Relaxed crystal structures

Cu2O3 (R-3c), relaxed in r2SCAN+U+rVV10:
{"group": "R-3c", "cell": {"a": 4.912, "c": 13.401}, "sites": [["Cu", "12c", 0, 0, 0.152], ["O", "18e", 0.3052, 0, 0.25]]}

Cu3SnO4 (C2/m), relaxed in r2SCAN+U+rVV10:
{"group": "C2/m", "cell": {"a": 11.956, "b": 3.054, "c": 5.674, "beta": 106.79}, "sites": [["Cu", "2a", 0, 0, 0], ["Sn", "2d", 0, 0.5, 0.5], ["Cu", "4i", 0.2634, 0, 0.7145], ["O", "4i", 0.5756, 0, 0.2141], ["O", "4i", 0.1048, 0, 0.6826]]}

CuInO2 (P63/mmc), relaxed in r2SCAN+U+rVV10:
{"group": "P6_3/mmc", "cell": {"a": 3.285, "c": 11.611}, "sites": [["In", "2a", 0, 0, 0], ["Cu", "2c", "1/3", "2/3", 0.25], ["O", "4f", "1/3", "2/3", 0.0915]]}

LaCuO2 (R-3m), relaxed in r2SCAN+U+rVV10:
{"group": "R-3m", "cell": {"a": 3.83, "c": 16.979}, "sites": [["Cu", "3a", 0, 0, 0], ["La", "3b", 0, 0, 0.5], ["O", "6c", 0, 0, 0.1064]]}

Cu2GeO4 (I41/amd), relaxed in r2SCAN+U+rVV10:
{"group": "I4_1/amd", "origin": 2, "cell": {"a": 5.585, "c": 9.384}, "sites": [["Ge", "4a", 0, 0.75, 0.125], ["Cu", "8d", 0, 0, 0.5], ["O", "16h", 0, 0.4926, 0.235]]}

CuNbO3 (R3c), relaxed in r2SCAN+U+rVV10:
{"group": "R3c", "cell": {"a": 5.224, "c": 14.043}, "sites": [["Nb", "6a", 0, 0, 0], ["Cu", "6a", 0, 0, 0.2433], ["O", "18b", 0.0534, 0.336, 0.071]]}

CuNbO3 (R3c), relaxed in r2SCANh:
{"group": "R3c", "cell": {"a": 5.2, "c": 14.138}, "sites": [["Nb", "6a", 0, 0, 0], ["Cu", "6a", 0, 0, 0.2408], ["O", "18b", 0.051, 0.3351, 0.0708]]}

CuVO3 (R3c), relaxed in r2SCAN+U+rVV10:
{"group": "R3c", "cell": {"a": 5.044, "c": 13.489}, "sites": [["V", "6a", 0, 0, 0], ["Cu", "6a", 0, 0, 0.2706], ["O", "18b", 0.0535, 0.3309, 0.0563]]}

CuScO2 (R-3m), relaxed in r2SCAN+U+rVV10:
{"group": "R-3m", "cell": {"a": 3.199, "c": 17.117}, "sites": [["Cu", "3a", 0, 0, 0], ["Sc", "3b", 0, 0, 0.5], ["O", "6c", 0, 0, 0.1071]]}

PbCu6O8 (Fm-3m), relaxed in r2SCAN+U+rVV10:
{"group": "Fm-3m", "cell": {"a": 9.234}, "sites": [["Pb", "4a", 0, 0, 0], ["Cu", "24d", 0, 0.25, 0.25], ["O", "32f", 0.1425, 0.1425, 0.1425]]}
